Relaxed crystal structures

Hf4Mn5Fe3 (Amm2), relaxed in r2SCAN:
{"group": "Amm2", "cell": {"a": 8.331, "b": 5.084, "c": 8.585}, "sites": [["Hf", "4c", 0.1926, 0, 0], ["Hf", "4c", 0.3178, 0, 0.3323], ["Mn", "2a", 0, 0, 0.5111], ["Mn", "4c", 0.2514, 0, 0.665], ["Mn", "4d", 0, 0.2472, 0.2678], ["Fe", "2b", 0.5, 0, 0.834], ["Fe", "4e", 0.5, 0.2492, 0.0819]]}

Hf4Mn5Fe3 (Amm2), relaxed in r2SCAN:
{"group": "Amm2", "cell": {"a": 8.165, "b": 5.164, "c": 8.607}, "sites": [["Hf", "4c", 0.1917, 0, 0], ["Hf", "4c", 0.3161, 0, 0.332], ["Mn", "2a", 0, 0, 0.5075], ["Fe", "4c", 0.2519, 0, 0.6671], ["Mn", "4d", 0, 0.2476, 0.2606], ["Fe", "2b", 0.5, 0, 0.8307], ["Mn", "4e", 0.5, 0.2503, 0.0816]]}

Hf5Mn6Fe4 (I41/a), relaxed in r2SCAN:
{"group": "I4_1/a", "origin": 1, "cell": {"a": 11.277, "c": 7.172}, "sites": [["Hf", "4b", 0, 0, 0.5], ["Hf", "16f", 0.202, 0.6003, 0.4909], ["Fe", "16f", 0.0963, 0.0476, 0.1224], ["Mn", "16f", 0.3022, 0.1455, 0.1271], ["Mn", "8d", 0, 0.25, 0.625]]}

HfFeRu2 (Fm-3m), relaxed in r2SCAN:
{"group": "Fm-3m", "cell": {"a": 6.221}, "sites": [["Hf", "4a", 0, 0, 0], ["Fe", "4b", 0.5, 0.5, 0.5], ["Ru", "8c", 0.25, 0.25, 0.25]]}

Hf2FePt (Fm-3m), relaxed in r2SCAN:
{"group": "Fm-3m", "cell": {"a": 6.504}, "sites": [["Pt", "4a", 0, 0, 0], ["Fe", "4b", 0.5, 0.5, 0.5], ["Hf", "8c", 0.25, 0.25, 0.25]]}

HfFe3Ir8 (P-62m), relaxed in r2SCAN:
{"group": "P-62m", "cell": {"a": 4.771, "c": 8.692}, "sites": [["Hf", "1a", 0, 0, 0], ["Ir", "2c", "1/3", "2/3", 0], ["Ir", "6i", 0.3394, 0, 0.2601], ["Fe", "3g", 0.6932, 0, 0.5]]}

HfTaFe4 (P63mc), relaxed in r2SCAN:
{"group": "P6_3mc", "cell": {"a": 4.919, "c": 8.019}, "sites": [["Hf", "2b", "1/3", "2/3", 0.063], ["Ta", "2b", "1/3", "2/3", 0.4419], ["Fe", "2a", 0, 0, 0.0007], ["Fe", "6c", 0.8317, 0.1683, 0.2512]]}

HfFeIr2 (Fm-3m), relaxed in r2SCAN:
{"group": "Fm-3m", "cell": {"a": 6.286}, "sites": [["Hf", "4a", 0, 0, 0], ["Fe", "4b", 0.5, 0.5, 0.5], ["Ir", "8c", 0.25, 0.25, 0.25]]}
